Relaxed structures from a DFT study of these cases:
- HfCl4 adsorbed on a full inhibitor layer of 2,2,6,6-tetramethyl-3,5-heptanedione (enol) (bound by Hthd + NH2* → C11H19O2* + NH3; 1.7 per nm²) on amorphous Si3N4 with 4.3 NH2 and 4.3 NH per nm²
- the reaction N-H* + HfCl4 → N-HfCl3* + HCl at a full inhibitor layer of 2,2,6,6-tetramethyl-3,5-heptanedione (enol) (bound by Hthd + NH2* → C11H19O2* + NH3; 1.7 per nm²) on amorphous Si3N4 with 4.3 NH2 and 4.3 NH per nm²
- the reaction [C11H19O2]* + HfCl4 → Cl* + [C11H19O2]HfCl3 at a full inhibitor layer of 2,2,6,6-tetramethyl-3,5-heptanedione (enol) (bound by Hthd + NH2* → C11H19O2* + NH3; 1.7 per nm²) on amorphous Si3N4 with 4.3 NH2 and 4.3 NH per nm²
- HfCl4 adsorbed on a full inhibitor layer of 2,2,6,6-tetramethyl-3,5-heptanedione (enol) (bound by Hthd + NH2* → C11H19O2* + NH3; 1.7 per nm²), less one molecule per cell, on amorphous Si3N4 with 4.3 NH2 and 4.3 NH per nm²
- the reaction N-H* + HfCl4 → N-HfCl3* + HCl at a full inhibitor layer of 2,2,6,6-tetramethyl-3,5-heptanedione (enol) (bound by Hthd + NH2* → C11H19O2* + NH3; 1.7 per nm²), less one molecule per cell, on amorphous Si3N4 with 4.3 NH2 and 4.3 NH per nm²
- the reaction [C11H19O2]* + HfCl4 → Cl* + [C11H19O2]HfCl3 at a full inhibitor layer of 2,2,6,6-tetramethyl-3,5-heptanedione (enol) (bound by Hthd + NH2* → C11H19O2* + NH3; 1.7 per nm²), less one molecule per cell, on amorphous Si3N4 with 4.3 NH2 and 4.3 NH per nm²

They can include metastable forms and reference structures, such as a clean host or a free molecule. Learned potentials proposed many of the starting structures, and made any amorphous part.

A slab (C22H62N44O4Si31), relaxed in r2SCAN+rVV10 with the first 39 atoms held:
163
Lattice="10.7284 0 0 0.5929 10.8538 0 0 0 27.5" pbc="T T F"
H 2.188 4.547 6
H 5.754 2.33 6.18
H 10.494 4.261 6.169
H 3.997 7.335 6.398
H 6.981 8.052 6.417
H 3.483 2.948 6.589
H 6.258 10.457 6.727
H 5.228 4.859 6.786
Si 1.007 4.577 6.898
H 1.956 8.568 7.009
H 10.335 1.802 7.178
N 3.734 6.919 7.282
Si 5.192 1.868 7.478
N 3.711 2.662 7.536
N 8.811 6.255 7.483
H 2.967 10.382 7.474
N 5.474 0.144 7.553
H 8.732 0.884 7.605
H 11.187 8.916 7.608
N 0.959 6.191 7.706
Si 7.428 7.49 7.714
N 8.138 0.096 7.828
Si 4.791 5.75 7.882
Si 2.231 7.385 7.867
N 10.335 8.554 8.019
N 1.193 3.546 8.275
Si 10.277 6.88 8.401
N 3.258 10.443 8.433
Si 10.619 2.415 8.501
N 6.178 6.616 8.522
Si 6.697 0.455 8.707
N 6.376 2.136 8.839
Si 2.889 3.427 8.774
Si 9.291 9.658 8.783
Si 8.696 4.95 8.914
N 7.897 8.588 8.904
N 9.094 3.269 8.985
N 3.942 4.813 9.137
N 2.371 7.853 9.543
Si 2.25 0.795 9.613
N 0.526 1.129 9.561
Si 3.479 9.26 9.634
Si 7.5 3.03 9.84
N 9.787 5.987 9.782
N 7.27 4.744 9.882
N 3.064 2.264 10.001
N 4.983 8.639 9.983
Si 6.632 8.931 10.02
Si 6.42 6.202 10.217
N 7.101 10.533 10.35
N 9.643 10.487 10.324
Si 3.923 5.09 10.822
N 3.406 10.563 10.809
Si 10.523 0.245 10.903
Si 1.983 7.079 11.123
N 5.005 6.287 11.214
N 6.968 7.636 11.16
N 2.312 5.35 11.299
Si 10.036 5.745 11.427
N 7.803 2.461 11.456
Si 8.423 10.277 11.516
Si 3.653 2.452 11.622
N 4.64 3.789 11.602
Si 4.774 7.959 11.618
N 0.958 9.662 11.625
N 10.528 4.108 11.731
N 0.393 7.035 11.792
N 3.08 8.024 12.129
N 4.737 1.267 12.233
N 10.487 1.356 12.268
Si 9.448 2.788 12.255
Si 4.359 10.714 12.259
Si 1.42 4.249 12.361
N 8.661 5.941 12.431
N 8.963 8.805 12.389
Si 6.465 1.739 12.522
H 5.122 3.995 12.473
Si 10.651 8.552 12.483
N 2.213 2.706 12.587
Si 7.94 7.449 12.562
N 5.226 9.291 12.667
Si 2.154 9.363 12.843
N 7.257 0.262 12.876
H 6.164 9.509 12.981
Si 1.27 1.388 13.211
H 8.588 5.276 13.197
N 2.93 10.848 13.316
H 4.803 6.163 13.493
H 7.771 0.177 13.751
N 6.29 2.844 13.814
N 9.119 3.263 13.888
N 0.907 8.825 13.894
N 1.221 4.828 13.977
O 7.009 7.415 13.967
H 7.12 3.333 14.136
H 0.799 5.745 14.09
H 9.946 3.743 14.244
H 8.969 2.459 14.496
C 4.553 5.855 14.503
H 5.652 2.6 14.556
H 2.038 4.754 14.564
H 4.678 4.772 14.559
H 3.505 6.11 14.665
H 0.938 8.179 14.666
O 0.833 1.716 14.788
H 3.527 1.855 14.809
H 4.896 8.556 14.832
O 9.844 7.008 14.883
C 6.86 6.673 15.072
O 8.967 0.713 15.198
C 5.413 6.562 15.55
H 2.92 3.284 15.655
C 3.339 2.287 15.791
C 7.861 6.135 15.82
C 9.276 6.41 15.795
C 4.884 7.988 15.761
H 3.678 10.4 15.751
H 7.549 10.147 15.868
C 1.025 1.268 16.018
H 3.853 7.931 16.121
H 10.833 4.099 16.219
H 1.293 6.312 16.155
C 9.378 0.503 16.34
H 4.293 2.391 16.315
H 8.738 8.955 16.375
H 5.477 8.519 16.508
C 2.422 1.408 16.638
C 3.037 0.004 16.738
H 7.012 1.617 16.744
H 7.529 5.561 16.667
C 8.103 9.77 16.729
C 10.738 0.733 16.757
H 5.622 4.771 16.794
H 9.211 3.954 16.904
C 5.262 5.801 16.869
C 10.184 4.434 17.031
C 10.064 5.965 17.047
C 0.724 6.602 17.038
H 0.658 7.694 17.049
H 4.052 0.075 17.14
H 4.198 5.756 17.115
C 8.344 0.024 17.38
H 3.041 10.213 17.393
H 7.391 9.368 17.454
C 7.441 1.234 17.674
H 5.776 6.298 17.695
H 0.265 0.457 17.766
H 1.281 6.284 17.922
C 2.343 2.033 18.04
H 1.919 3.037 17.998
H 10.605 4.09 17.98
H 8.001 2.038 18.158
H 6.626 0.938 18.341
C 9.335 6.397 18.331
H 9.074 7.456 18.31
H 3.354 2.107 18.449
H 8.421 5.826 18.5
H 10.255 9.558 18.514
H 1.75 1.437 18.734
C 9.544 10.371 18.687
H 9.463 0.311 19.234
H 9.991 6.225 19.188
H 8.752 9.987 19.334

A slab (C22Cl3H61HfN44O4Si31), relaxed in r2SCAN+rVV10 with the first 39 atoms held:
166
Lattice="10.7284 0 0 0.5929 10.8538 0 0 0 30" pbc="T T F"
H 2.188 4.547 6
H 5.754 2.33 6.18
H 10.494 4.261 6.169
H 3.997 7.335 6.398
H 6.981 8.052 6.417
H 3.483 2.948 6.589
H 6.258 10.457 6.727
H 5.228 4.859 6.786
Si 1.007 4.577 6.898
H 1.956 8.568 7.009
H 10.335 1.802 7.178
N 3.734 6.919 7.282
Si 5.192 1.868 7.478
N 3.711 2.662 7.536
N 8.811 6.255 7.483
H 2.967 10.382 7.474
N 5.474 0.144 7.553
H 8.732 0.884 7.606
H 11.187 8.916 7.608
N 0.959 6.191 7.706
Si 7.428 7.49 7.714
N 8.138 0.096 7.828
Si 4.791 5.75 7.882
Si 2.231 7.385 7.867
N 10.335 8.554 8.019
N 1.193 3.546 8.275
Si 10.277 6.88 8.401
N 3.258 10.443 8.433
Si 10.619 2.415 8.501
N 6.178 6.616 8.522
Si 6.697 0.455 8.707
N 6.376 2.136 8.839
Si 2.889 3.427 8.774
Si 9.291 9.658 8.783
Si 8.696 4.95 8.914
N 7.897 8.588 8.904
N 9.094 3.269 8.985
N 3.942 4.813 9.137
N 2.371 7.853 9.543
Si 2.259 0.796 9.611
N 0.535 1.134 9.561
Si 3.492 9.258 9.627
Si 7.504 3.028 9.835
N 9.785 5.977 9.789
N 7.275 4.74 9.897
N 3.064 2.267 10.004
N 4.995 8.639 10.024
Si 6.655 8.914 10.058
Si 6.425 6.199 10.218
N 9.648 10.51 10.324
N 7.109 10.531 10.354
Si 3.91 5.105 10.821
N 3.441 10.561 10.783
Si 10.535 0.252 10.904
Si 1.95 7.077 11.106
N 7.062 7.579 11.128
N 5.004 6.298 11.217
N 2.288 5.352 11.282
N 7.808 2.447 11.446
Si 10.021 5.751 11.446
Si 8.431 10.336 11.522
Si 3.649 2.461 11.627
N 4.623 3.805 11.597
Si 4.687 7.947 11.625
N 0.958 9.665 11.614
N 10.501 4.111 11.772
N 11.093 7.059 11.761
N 3.024 8.011 12.128
N 4.741 1.277 12.233
Si 4.377 10.713 12.23
N 10.511 1.353 12.281
Si 9.449 2.763 12.277
Si 1.412 4.258 12.375
N 8.949 8.867 12.418
Si 6.465 1.771 12.519
H 5.139 3.994 12.454
Si 10.638 8.574 12.469
N 2.215 2.72 12.599
N 8.728 6.01 12.554
Si 7.947 7.498 12.573
N 5.288 9.288 12.594
N 7.397 0.395 12.903
Si 2.119 9.35 12.869
Si 1.3 1.386 13.218
N 2.925 10.847 13.242
H 8.631 5.33 13.3
H 4.76 5.763 13.635
H 5.527 9.176 13.572
N 6.234 2.935 13.748
H 7.939 10.704 13.753
N 9.103 3.181 13.928
N 0.866 8.73 13.92
N 1.247 4.847 13.983
H 4.605 7.502 13.956
H 7.068 3.374 14.126
H 0.9 5.793 14.103
O 7.161 7.524 14.095
H 9.906 3.658 14.339
H 5.529 2.733 14.441
C 4.57 6.516 14.398
H 8.888 2.384 14.519
H 2.074 4.77 14.56
O 0.864 1.611 14.815
H 3.555 6.409 14.771
H 3.283 2.822 14.942
C 6.991 6.661 15.092
H 3.566 1.12 15.338
C 5.559 6.414 15.533
H 7.088 1.202 15.655
H 5.787 4.25 15.734
C 3.438 2.116 15.762
O 10.251 10.55 15.763
Cl 3.036 9.651 15.901
C 7.942 6.154 15.955
Hf 0.773 8.824 15.973
C 0.976 1.706 16.118
H 5.497 8.535 16.097
O 9.717 7.701 16.233
H 4.351 2.395 16.29
H 4.246 4.914 16.27
C 5.32 5.083 16.252
H 7.731 2.596 16.531
H 1.753 4.25 16.491
H 7.502 5.369 16.544
Cl 1.809 6.689 16.527
C 5.324 7.558 16.549
H 8.004 9.718 16.505
C 7.299 1.6 16.648
C 9.534 0.604 16.654
C 9.026 6.737 16.657
C 2.286 2.15 16.763
C 10.583 1.51 16.907
H 4.286 7.522 16.879
H 6.352 1.697 17.184
H 10.476 4.625 17.155
C 2.099 3.583 17.272
H 5.654 5.085 17.289
C 8.225 0.657 17.44
H 8.819 4.074 17.394
H 5.986 7.447 17.406
C 8.149 10.138 17.501
H 3.052 3.953 17.653
H 2.861 0.275 17.764
C 9.622 4.67 17.825
H 10.633 1.905 17.91
C 2.643 1.31 18.004
H 7.173 10.237 17.981
H 1.388 3.619 18.096
C 9.202 6.124 18.074
H 8.757 9.442 18.08
Cl 0.878 9.597 18.364
H 3.524 1.767 18.464
H 7.093 5.553 18.453
H 0.494 6.841 18.525
H 1.841 1.318 18.741
H 9.904 4.217 18.779
C 8.408 1.2 18.859
H 8.734 2.239 18.863
C 7.891 6.154 18.882
C 10.232 6.805 18.962
H 7.529 7.176 19.008
H 9.935 7.82 19.213
H 9.128 0.596 19.413
H 7.448 1.158 19.378
H 8.1 5.754 19.876
H 10.293 6.236 19.893

A slab (C11Cl4H45HfN45O2Si31), relaxed in r2SCAN+rVV10 with the first 39 atoms held:
139
Lattice="10.7284 0 0 0.5929 10.8538 0 0 0 27.5" pbc="T T F"
H 2.188 4.547 6
H 5.754 2.33 6.18
H 10.494 4.261 6.169
H 3.997 7.335 6.398
H 6.981 8.052 6.417
H 3.483 2.948 6.589
H 6.258 10.457 6.727
H 5.228 4.859 6.786
Si 1.007 4.577 6.898
H 1.956 8.568 7.009
H 10.335 1.802 7.178
N 3.734 6.919 7.282
Si 5.192 1.868 7.478
N 3.711 2.662 7.536
N 8.811 6.255 7.483
H 2.967 10.382 7.474
N 5.474 0.144 7.553
H 8.732 0.884 7.605
H 11.187 8.916 7.608
N 0.959 6.191 7.706
Si 7.428 7.49 7.714
N 8.138 0.096 7.828
Si 4.791 5.75 7.882
Si 2.231 7.385 7.867
N 10.335 8.554 8.019
N 1.193 3.546 8.275
Si 10.277 6.88 8.401
N 3.258 10.443 8.433
Si 10.619 2.415 8.501
N 6.178 6.616 8.522
Si 6.697 0.455 8.707
N 6.376 2.136 8.839
Si 2.889 3.427 8.774
Si 9.291 9.658 8.783
Si 8.696 4.95 8.914
N 7.897 8.588 8.904
N 9.094 3.269 8.985
N 3.942 4.813 9.137
N 2.371 7.853 9.543
Si 2.254 0.788 9.621
N 0.533 1.13 9.559
Si 3.495 9.256 9.623
Si 7.496 3.035 9.845
N 9.798 5.971 9.784
N 7.273 4.746 9.882
N 3.064 2.261 10.006
N 4.983 8.623 9.995
Si 6.639 8.925 10.04
Si 6.432 6.208 10.22
N 7.102 10.535 10.345
N 9.642 10.504 10.322
Si 3.939 5.088 10.824
N 3.417 10.541 10.811
Si 10.513 0.27 10.901
Si 1.978 7.058 11.086
N 7.015 7.613 11.126
N 5.016 6.282 11.232
N 2.314 5.341 11.291
Si 10.01 5.749 11.44
N 7.793 2.493 11.47
Si 8.419 10.302 11.526
Si 3.654 2.46 11.627
N 4.658 3.786 11.596
Si 4.736 7.939 11.623
N 0.949 9.684 11.638
N 10.512 4.117 11.799
N 0.403 7.026 11.763
N 3.039 7.978 12.128
N 4.734 1.277 12.235
N 10.502 1.378 12.261
Si 9.421 2.775 12.282
Si 1.425 4.267 12.342
Si 4.389 10.714 12.262
Si 10.651 8.534 12.416
N 8.991 8.83 12.383
Si 6.453 1.763 12.548
H 5.029 4.056 12.502
N 8.688 6.001 12.48
N 2.215 2.743 12.596
Si 7.904 7.503 12.585
N 5.24 9.283 12.6
Si 2.197 9.379 12.783
N 7.298 0.319 12.872
Si 1.277 1.409 13.217
N 2.322 0.014 13.281
H 8.634 5.362 13.268
H 5.802 9.164 13.44
H 7.743 0.111 13.762
N 6.253 2.812 13.874
N 9.047 3.182 13.924
N 1.012 8.611 13.886
N 1.234 4.977 14
N 7.014 7.634 14.044
H 6.839 3.611 14.057
H 10.968 5.007 14.228
H 6.225 7.019 14.223
H 8.427 2.534 14.398
H 5.39 2.83 14.394
H 9.884 3.217 14.498
H 0.638 9.304 14.541
H 1.653 4.294 14.633
Cl 3.998 5.623 14.557
O 0.9 1.786 14.793
H 3.413 2.268 14.93
H 7.597 7.664 14.873
O 9.949 10.84 14.864
Hf 1.939 6.916 15.109
H 3.851 0.624 15.439
Cl 10.185 6.823 15.588
Cl 3.479 8.717 15.568
H 6.845 0.743 15.726
H 7.684 9.846 15.725
C 3.594 1.623 15.793
C 1.115 1.169 15.989
C 9.557 0.15 16.068
H 4.443 2.028 16.348
H 1.909 3.708 16.436
C 7.675 10.736 16.356
C 0.158 0.427 16.588
C 2.377 1.592 16.724
C 8.411 0.073 17.081
H 6.87 10.626 17.086
H 8.225 2.245 17.237
C 2.121 3.013 17.246
Cl 2.076 6.342 17.39
H 9.34 8.801 17.47
H 0.362 0.113 17.6
H 3.347 10.49 17.62
H 3.007 3.389 17.759
C 2.692 0.684 17.916
C 8.371 1.379 17.889
H 1.278 3.04 17.938
C 9.251 9.737 18.024
H 3.656 0.981 18.333
H 9.288 1.535 18.459
H 7.536 1.345 18.593
H 10.153 9.865 18.624
H 1.954 0.786 18.714
H 8.406 9.652 18.71

A slab (C11Cl4H45HfN45O2Si31), relaxed in r2SCAN+rVV10 with the first 39 atoms held:
139
Lattice="10.7284 0 0 0.5929 10.8538 0 0 0 27.5" pbc="T T F"
H 2.188 4.547 6
H 5.754 2.33 6.18
H 10.494 4.261 6.169
H 3.997 7.335 6.398
H 6.981 8.052 6.417
H 3.483 2.948 6.589
H 6.258 10.457 6.727
H 5.228 4.859 6.786
Si 1.007 4.577 6.898
H 1.956 8.568 7.009
H 10.335 1.802 7.178
N 3.734 6.919 7.282
Si 5.192 1.868 7.478
N 3.711 2.662 7.536
N 8.811 6.255 7.483
H 2.967 10.382 7.474
N 5.474 0.144 7.553
H 8.732 0.884 7.605
H 11.187 8.916 7.608
N 0.959 6.191 7.706
Si 7.428 7.49 7.714
N 8.138 0.096 7.828
Si 4.791 5.75 7.882
Si 2.231 7.385 7.867
N 10.335 8.554 8.019
N 1.193 3.546 8.275
Si 10.277 6.88 8.401
N 3.258 10.443 8.433
Si 10.619 2.415 8.501
N 6.178 6.616 8.522
Si 6.697 0.455 8.707
N 6.376 2.136 8.839
Si 2.889 3.427 8.774
Si 9.291 9.658 8.783
Si 8.696 4.95 8.914
N 7.897 8.588 8.904
N 9.094 3.269 8.985
N 3.942 4.813 9.137
N 2.371 7.853 9.543
Si 2.254 0.788 9.621
N 0.533 1.13 9.559
Si 3.496 9.256 9.622
Si 7.496 3.036 9.845
N 9.798 5.971 9.784
N 7.273 4.747 9.881
N 3.065 2.261 10.006
N 4.983 8.622 9.995
Si 6.639 8.924 10.041
Si 6.432 6.208 10.22
N 7.102 10.535 10.345
N 9.641 10.504 10.322
Si 3.938 5.088 10.824
N 3.418 10.541 10.811
Si 10.512 0.271 10.901
Si 1.977 7.058 11.086
N 7.017 7.611 11.125
N 5.016 6.282 11.232
N 2.314 5.341 11.291
Si 10.011 5.749 11.44
N 7.791 2.497 11.472
Si 8.418 10.302 11.526
Si 3.653 2.459 11.626
N 4.657 3.786 11.599
Si 4.734 7.938 11.623
N 0.949 9.685 11.638
N 10.513 4.117 11.796
N 0.403 7.026 11.762
N 3.039 7.977 12.129
N 4.734 1.277 12.235
N 10.5 1.379 12.261
Si 9.419 2.777 12.285
Si 1.425 4.267 12.341
Si 4.389 10.714 12.261
Si 10.651 8.535 12.415
N 8.991 8.831 12.382
Si 6.453 1.764 12.546
H 5.014 4.062 12.508
N 8.689 6 12.481
N 2.215 2.742 12.595
Si 7.905 7.502 12.585
N 5.241 9.282 12.598
Si 2.198 9.379 12.785
N 7.296 0.319 12.872
Si 1.276 1.408 13.215
N 2.322 0.015 13.28
H 8.646 5.364 13.273
H 5.799 9.164 13.441
H 7.746 0.115 13.761
N 6.258 2.811 13.879
N 9.051 3.187 13.927
N 1.012 8.611 13.884
H 6.801 3.648 14.018
N 1.236 4.974 14.002
N 7.016 7.634 14.045
H 10.971 4.983 14.239
H 6.227 7.02 14.225
H 8.376 2.587 14.388
H 5.391 2.825 14.393
H 9.882 3.153 14.509
H 0.635 9.303 14.54
H 1.674 4.297 14.629
Cl 4 5.617 14.553
O 0.889 1.784 14.789
H 3.388 2.315 14.939
H 7.599 7.666 14.873
O 9.94 10.822 14.861
Hf 1.94 6.916 15.107
H 3.843 0.669 15.426
Cl 3.491 8.715 15.549
Cl 10.193 6.83 15.6
H 6.836 0.726 15.729
H 7.671 9.829 15.73
C 3.575 1.661 15.793
C 1.104 1.169 15.987
C 9.549 0.135 16.065
H 4.42 2.068 16.354
C 7.666 10.72 16.36
H 1.808 3.704 16.467
C 0.15 0.419 16.583
C 2.36 1.602 16.725
C 8.405 0.057 17.081
H 6.864 10.612 17.093
H 8.221 2.228 17.24
C 2.078 3.013 17.263
Cl 2.091 6.353 17.389
H 9.325 8.783 17.461
H 0.354 0.108 17.596
H 3.384 10.5 17.593
H 2.97 3.417 17.746
C 2.693 0.686 17.906
C 8.368 1.361 17.891
H 1.261 3.006 17.986
C 9.249 9.718 18.019
H 3.644 1.007 18.337
H 9.286 1.516 18.459
H 7.534 1.326 18.596
H 10.16 9.837 18.607
H 1.947 0.75 18.699
H 8.412 9.636 18.716

A slab (C11Cl4H45HfN45O2Si31), relaxed in r2SCAN+rVV10 with the first 39 atoms held:
139
Lattice="10.7284 0 0 0.5929 10.8538 0 0 0 27.5" pbc="T T F"
H 2.188 4.547 6
H 5.754 2.33 6.18
H 10.494 4.261 6.169
H 3.997 7.335 6.398
H 6.981 8.052 6.417
H 3.483 2.948 6.589
H 6.258 10.457 6.727
H 5.228 4.859 6.786
Si 1.007 4.577 6.898
H 1.956 8.568 7.009
H 10.335 1.802 7.178
N 3.734 6.919 7.282
Si 5.192 1.868 7.478
N 3.711 2.662 7.536
N 8.811 6.255 7.483
H 2.967 10.382 7.474
N 5.474 0.144 7.553
H 8.732 0.884 7.605
H 11.187 8.916 7.608
N 0.959 6.191 7.706
Si 7.428 7.49 7.714
N 8.138 0.096 7.828
Si 4.791 5.75 7.882
Si 2.231 7.385 7.867
N 10.335 8.554 8.019
N 1.193 3.546 8.275
Si 10.277 6.88 8.401
N 3.258 10.443 8.433
Si 10.619 2.415 8.501
N 6.178 6.616 8.522
Si 6.697 0.455 8.707
N 6.376 2.136 8.839
Si 2.889 3.427 8.774
Si 9.291 9.658 8.783
Si 8.696 4.95 8.914
N 7.897 8.588 8.904
N 9.094 3.269 8.985
N 3.942 4.813 9.137
N 2.371 7.853 9.543
Si 2.254 0.793 9.617
N 0.532 1.135 9.571
Si 3.481 9.263 9.633
Si 7.502 3.03 9.846
N 9.81 5.955 9.786
N 7.27 4.742 9.877
N 3.078 2.257 9.991
N 4.974 8.63 9.99
Si 6.63 8.931 10.031
Si 6.432 6.206 10.219
N 7.105 10.537 10.348
N 9.649 10.493 10.326
Si 3.937 5.089 10.823
N 3.406 10.558 10.817
Si 10.517 0.262 10.913
Si 1.966 7.057 11.083
N 7.007 7.621 11.107
N 5.017 6.281 11.242
N 2.307 5.339 11.274
N 7.807 2.476 11.466
Si 10.007 5.751 11.452
Si 8.419 10.308 11.527
Si 3.656 2.443 11.614
N 4.627 3.789 11.611
Si 4.721 7.942 11.613
N 0.942 9.68 11.675
N 0.389 7.034 11.763
N 10.52 4.146 11.9
N 3.031 7.986 12.1
N 4.732 1.266 12.243
N 10.492 1.357 12.285
Si 9.437 2.769 12.319
Si 4.376 10.701 12.269
Si 1.458 4.264 12.36
N 8.63 5.989 12.426
Si 10.631 8.533 12.42
N 8.976 8.835 12.386
N 2.201 2.695 12.55
H 5.142 3.98 12.471
Si 6.46 1.76 12.551
Si 7.888 7.51 12.559
N 5.228 9.272 12.602
Si 2.173 9.324 12.828
N 7.316 0.324 12.887
Si 1.285 1.383 13.226
H 8.633 5.435 13.272
N 2.911 10.809 13.32
H 5.835 9.151 13.411
H 7.708 0.086 13.793
N 6.229 2.903 13.796
N 0.926 8.593 13.942
N 9.051 3.095 13.967
N 1.641 4.995 14.002
N 7.013 7.676 14.024
H 7.067 3.344 14.162
H 2.653 4.952 14.164
H 6.268 7.026 14.248
H 8.964 2.263 14.539
H 5.522 2.729 14.493
H 9.637 3.763 14.451
H 0.562 9.356 14.533
H 1.282 4.3 14.664
O 0.963 1.792 14.791
H 3.593 1.971 14.79
H 7.599 7.79 14.841
O 9.325 0.146 15.105
Cl 3.694 7.231 15.176
Cl 9.717 6.258 15.383
Hf 1.322 6.888 15.495
H 3.89 10.421 15.546
H 6.872 1.086 15.726
C 3.491 2.292 15.828
H 3.124 3.318 15.855
C 1.177 1.283 16.031
H 7.593 10.239 16.195
C 9.533 0.515 16.267
H 4.48 2.282 16.292
C 7.048 0.411 16.567
C 2.587 1.344 16.614
C 3.782 10.778 16.569
C 0.142 0.801 16.751
H 8.293 2.863 16.899
H 4.768 10.8 17.037
Cl 1.711 5.173 17.133
H 3.159 10.07 17.114
Cl 0.956 8.494 17.179
H 6.239 0.551 17.286
C 8.377 0.703 17.251
C 8.401 2.164 17.733
H 0.33 0.603 17.795
C 2.551 1.792 18.085
H 9.125 9.569 18.14
H 2.014 2.731 18.21
H 9.33 2.404 18.252
H 3.576 1.934 18.433
H 7.57 2.333 18.422
C 9.132 10.613 18.454
H 2.097 1.033 18.724
H 10.054 10.796 19.006
H 8.297 10.773 19.14

A slab (C11H45N45O2Si31), relaxed in r2SCAN+rVV10 with the first 39 atoms held:
134
Lattice="10.7284 0 0 0.5929 10.8538 0 0 0 27.5" pbc="T T F"
H 2.188 4.547 6
H 5.754 2.33 6.18
H 10.494 4.261 6.169
H 3.997 7.335 6.398
H 6.981 8.052 6.417
H 3.483 2.948 6.589
H 6.258 10.457 6.727
H 5.228 4.859 6.786
Si 1.007 4.577 6.898
H 1.956 8.568 7.009
H 10.335 1.802 7.178
N 3.734 6.919 7.282
Si 5.192 1.868 7.478
N 3.711 2.662 7.536
N 8.811 6.255 7.483
H 2.967 10.382 7.474
N 5.474 0.144 7.553
H 8.732 0.884 7.605
H 11.187 8.916 7.608
N 0.959 6.191 7.706
Si 7.428 7.49 7.714
N 8.138 0.096 7.828
Si 4.791 5.75 7.882
Si 2.231 7.385 7.867
N 10.335 8.554 8.019
N 1.193 3.546 8.275
Si 10.277 6.88 8.401
N 3.258 10.443 8.433
Si 10.619 2.415 8.501
N 6.178 6.616 8.522
Si 6.697 0.455 8.707
N 6.376 2.136 8.839
Si 2.889 3.427 8.774
Si 9.291 9.658 8.783
Si 8.696 4.95 8.914
N 7.897 8.588 8.904
N 9.094 3.269 8.985
N 3.942 4.813 9.137
N 2.371 7.853 9.543
Si 2.255 0.793 9.618
N 0.531 1.131 9.559
Si 3.484 9.258 9.631
Si 7.502 3.03 9.842
N 9.793 5.971 9.781
N 7.274 4.743 9.89
N 3.06 2.266 10.009
N 4.978 8.621 9.995
Si 6.634 8.921 10.034
Si 6.428 6.202 10.216
N 7.093 10.533 10.35
N 9.634 10.498 10.323
Si 3.926 5.087 10.827
N 3.422 10.559 10.811
Si 10.518 0.247 10.89
Si 1.973 7.052 11.087
N 7.025 7.604 11.113
N 5.019 6.275 11.248
N 2.3 5.33 11.267
Si 10.04 5.746 11.433
N 7.799 2.481 11.465
Si 8.41 10.306 11.524
Si 3.635 2.449 11.637
N 4.621 3.786 11.621
Si 4.716 7.938 11.617
N 0.968 9.664 11.598
N 0.393 7.048 11.737
N 10.527 4.113 11.771
N 3.043 7.98 12.119
N 4.721 1.272 12.258
N 10.478 1.346 12.266
Si 9.445 2.786 12.274
Si 4.372 10.7 12.266
Si 1.429 4.262 12.385
Si 10.647 8.552 12.425
N 8.978 8.844 12.398
Si 6.452 1.762 12.536
H 5.106 3.995 12.491
N 8.743 6.022 12.511
N 2.195 2.7 12.61
Si 7.923 7.499 12.554
N 5.222 9.269 12.616
Si 2.149 9.328 12.824
N 7.27 0.306 12.88
Si 1.258 1.37 13.206
H 8.552 5.305 13.201
N 2.91 10.814 13.318
H 5.896 9.192 13.368
H 7.746 0.187 13.769
N 6.269 2.886 13.815
N 9.126 3.221 13.922
N 0.922 8.636 13.879
N 1.329 4.928 13.979
H 1.104 5.919 14.033
N 6.999 7.588 14.014
H 7.126 3.317 14.152
H 6.296 6.872 14.153
H 9.914 3.755 14.287
H 9.01 2.41 14.528
H 5.631 2.643 14.557
H 2.142 4.758 14.557
H 0.655 9.209 14.669
O 0.816 1.63 14.806
H 3.611 1.629 14.818
H 7.538 7.681 14.864
O 8.94 0.588 15.212
H 2.88 3.023 15.62
H 7.586 9.813 15.567
H 9.578 8.195 15.733
C 3.349 2.053 15.786
H 3.904 10.16 15.765
C 1.07 0.941 15.914
C 9.464 0.009 16.164
H 4.268 2.207 16.358
C 0.126 0.17 16.527
C 2.438 1.122 16.582
C 7.736 10.048 16.621
C 3.731 10.617 16.74
H 6.783 0.213 16.779
C 9.678 8.476 16.786
C 9.202 9.916 17.03
H 10.727 8.339 17.058
H 7.123 9.368 17.218
H 4.695 10.766 17.233
H 3.145 9.924 17.347
H 9.08 7.783 17.385
H 1.041 10.522 17.427
H 1.701 2.714 17.879
C 2.21 1.751 17.97
H 3.175 1.918 18.455
C 9.34 10.268 18.517
H 1.61 1.109 18.615
H 8.504 0.465 18.694
H 10.345 10.082 18.898
H 8.647 9.657 19.101
